Relaxed structures: P63/mmc YSF(10-10) on P4mm BaTiO3(110)

1 cell of YSF(10-10) on 3 of BaTiO3(110), with [1-210] along [001]; the film is strained by +1.0% and +0.3% in the plane and −0.1% along its normal. The learned potential PET-MAD placed the film on the substrate, for up to three pairs of terminations. DFT then relaxed up to 6 Å on each side of the interface, with the rest of the substrate held and the rest of the film rigid, and the same atoms of each slab alone.

The strained slab of P63/mmc YSF(10-10) alone (24 F, 24 S and 24 Y atoms), relaxed in r2SCAN+rVV10:
72
Lattice="4.0379 0 0 0 16.8694 0 0 0 35.84" pbc="T T F"
F 1.932 13.543 7.143
S 3.951 10.63 7.929
S 3.952 16.152 8.092
Y 3.95 13.365 8.153
Y 1.933 0.524 9.261
F 1.932 4.888 9.332
Y 1.933 9.582 9.263
F 1.933 12.753 9.431
S 3.951 7.824 10.229
S 3.951 2.206 10.282
F 3.951 13.809 10.345
Y 3.95 5.028 10.45
Y 1.931 13.401 11.556
S 1.932 16.152 11.615
F 1.932 5.425 11.658
S 1.932 10.648 11.698
Y 3.95 0.804 12.672
F 3.95 4.586 12.654
Y 3.951 9.113 12.676
F 3.95 13.237 12.654
S 1.931 2.181 13.852
Y 1.93 4.943 13.856
S 1.932 7.705 13.851
F 1.93 13.377 13.854
F 3.949 4.943 15.018
S 3.948 10.616 15.017
Y 3.949 13.378 15.015
S 3.952 16.14 15.017
Y 1.931 0.726 16.176
F 1.93 4.943 16.177
Y 1.932 9.16 16.175
F 1.93 13.378 16.177
S 3.95 2.181 17.334
Y 3.949 4.943 17.338
S 3.951 7.705 17.333
F 3.949 13.377 17.336
F 1.93 4.943 18.5
S 1.929 10.616 18.5
Y 1.93 13.378 18.498
S 1.933 16.14 18.5
Y 3.95 0.726 19.659
F 3.949 4.943 19.659
Y 3.951 9.16 19.658
F 3.949 13.378 19.66
S 1.931 2.181 20.817
Y 1.93 4.943 20.821
S 1.932 7.705 20.816
F 1.93 13.377 20.819
F 3.949 4.943 21.983
S 3.948 10.616 21.983
Y 3.949 13.378 21.981
S 3.952 16.14 21.983
Y 1.934 0.678 23.155
F 1.93 4.784 23.193
Y 1.932 9.237 23.158
F 1.933 13.011 23.187
S 3.952 2.202 24.139
S 3.951 7.717 24.205
F 3.953 13.862 24.189
Y 3.95 4.962 24.29
Y 1.928 13.459 25.395
F 1.928 5.393 25.503
S 1.932 10.643 25.559
S 1.936 16.247 25.614
F 3.947 4.305 26.413
F 3.95 13.324 26.53
Y 3.953 1.135 26.569
Y 3.954 8.949 26.567
Y 1.931 4.928 27.697
S 1.937 7.737 27.767
S 1.934 2.187 27.902
F 3.951 5.113 28.708
